Relaxed structures: Ge/Si0.34375Ge0.65625 on Si(110)

Each layer is strained to the substrate's lattice, and an alloy is one quasirandom cell.

A superlattice of the two layers (Ge106Si22), relaxed in r2SCAN:
128
Lattice="7.682 0 0 0 10.864 0 0 0 32.2762" pbc="T T T"
Ge 3.851 0.033 0.987
Ge 7.674 0.023 1.038
Ge 5.762 4.025 0.998
Ge 1.917 4.055 1.024
Ge 3.849 5.449 1.028
Ge 7.671 5.465 0.979
Ge 1.919 9.487 1.025
Ge 5.765 9.459 0.991
Ge 3.843 1.326 3.046
Ge 7.68 6.761 3.038
Ge 7.68 1.33 3.073
Ge 1.92 2.74 3.06
Ge 5.761 2.74 3.055
Ge 3.843 6.761 3.064
Ge 1.922 8.172 3.059
Ge 5.76 8.174 3.051
Ge 0.001 0.023 5.109
Ge 3.84 0.024 5.093
Ge 1.921 4.045 5.102
Ge 5.761 4.048 5.096
Ge 0.001 5.457 5.088
Ge 3.84 5.457 5.106
Ge 1.92 9.475 5.103
Ge 5.762 9.478 5.097
Ge 0 1.333 7.146
Ge 3.841 1.332 7.137
Ge 1.92 2.742 7.146
Ge 5.762 2.742 7.139
Ge 0 6.76 7.137
Ge 3.841 6.761 7.148
Ge 1.921 8.169 7.143
Ge 5.761 8.17 7.14
Ge -0.001 0.023 9.183
Ge 3.842 0.023 9.178
Ge 1.921 4.048 9.189
Ge 5.761 4.046 9.184
Ge 3.842 5.458 9.192
Ge 7.681 5.457 9.185
Ge 1.92 9.479 9.181
Ge 5.762 9.477 9.183
Ge -0.001 1.326 11.224
Ge 3.842 1.326 11.223
Ge 1.92 2.735 11.228
Ge 5.762 2.737 11.224
Ge 0 6.767 11.23
Ge 3.841 6.768 11.233
Ge 1.92 8.176 11.222
Ge 5.762 8.179 11.232
Ge 0.004 0.03 13.27
Ge 3.837 0.026 13.27
Ge 1.92 4.043 13.268
Ge 5.762 4.05 13.26
Ge 0.003 5.456 13.272
Ge 3.839 5.454 13.271
Ge 1.919 9.474 13.266
Ge 5.763 9.48 13.282
Ge 3.838 1.349 15.303
Ge 0.004 1.353 15.301
Ge 1.923 2.781 15.339
Ge 5.76 2.757 15.307
Ge 0.003 6.735 15.337
Ge 3.838 6.733 15.332
Ge 5.76 8.146 15.311
Ge 1.922 8.155 15.298
Ge 3.852 0.023 17.326
Ge 7.672 0.012 17.31
Si 1.926 4.117 17.32
Ge 5.758 4.086 17.345
Si 0.016 5.432 17.337
Si 3.827 5.452 17.343
Ge 1.923 9.486 17.316
Ge 5.759 9.452 17.349
Ge 3.865 1.384 19.329
Ge 7.658 1.374 19.3
Ge 1.915 2.779 19.29
Si 5.768 2.755 19.321
Ge 7.657 6.743 19.336
Si 3.866 6.77 19.285
Ge 1.943 8.129 19.315
Si 5.741 8.123 19.32
Ge 7.669 0.016 21.302
Ge 5.784 4.041 21.323
Ge 1.898 4.102 21.318
Ge 3.858 5.471 21.282
Ge 5.757 9.431 21.321
Ge 1.927 9.491 21.314
Ge 3.857 0.039 21.351
Si 7.664 5.46 21.353
Si 3.867 1.378 23.316
Ge 7.656 1.374 23.31
Si 5.736 2.734 23.315
Ge 1.949 2.755 23.336
Si 7.654 6.745 23.316
Ge 3.868 6.765 23.333
Ge 1.889 8.126 23.309
Si 5.789 8.121 23.316
Ge 3.86 0.034 25.275
Ge 7.664 0.014 25.304
Si 1.922 4.124 25.291
Ge 5.759 4.064 25.298
Si 0.007 5.44 25.272
Si 3.833 5.445 25.317
Ge 5.761 9.435 25.297
Ge 1.922 9.495 25.299
Ge 3.866 1.383 27.293
Ge 7.656 1.378 27.289
Ge 1.913 2.785 27.261
Si 5.767 2.759 27.293
Ge 7.655 6.739 27.286
Si 3.867 6.762 27.256
Ge 1.946 8.128 27.292
Si 5.739 8.119 27.279
Ge 3.859 0.036 29.315
Ge 7.665 0.01 29.28
Ge 5.782 4.04 29.298
Ge 1.898 4.105 29.293
Ge 3.859 5.474 29.256
Si 7.661 5.462 29.31
Ge 5.755 9.429 29.275
Ge 1.927 9.493 29.291
Si 3.869 1.362 31.289
Ge 7.653 1.354 31.294
Ge 1.945 2.718 31.281
Si 5.738 2.719 31.285
Ge 3.87 6.793 31.288
Si 7.651 6.769 31.256
Ge 1.887 8.138 31.292
Si 5.791 8.143 31.282
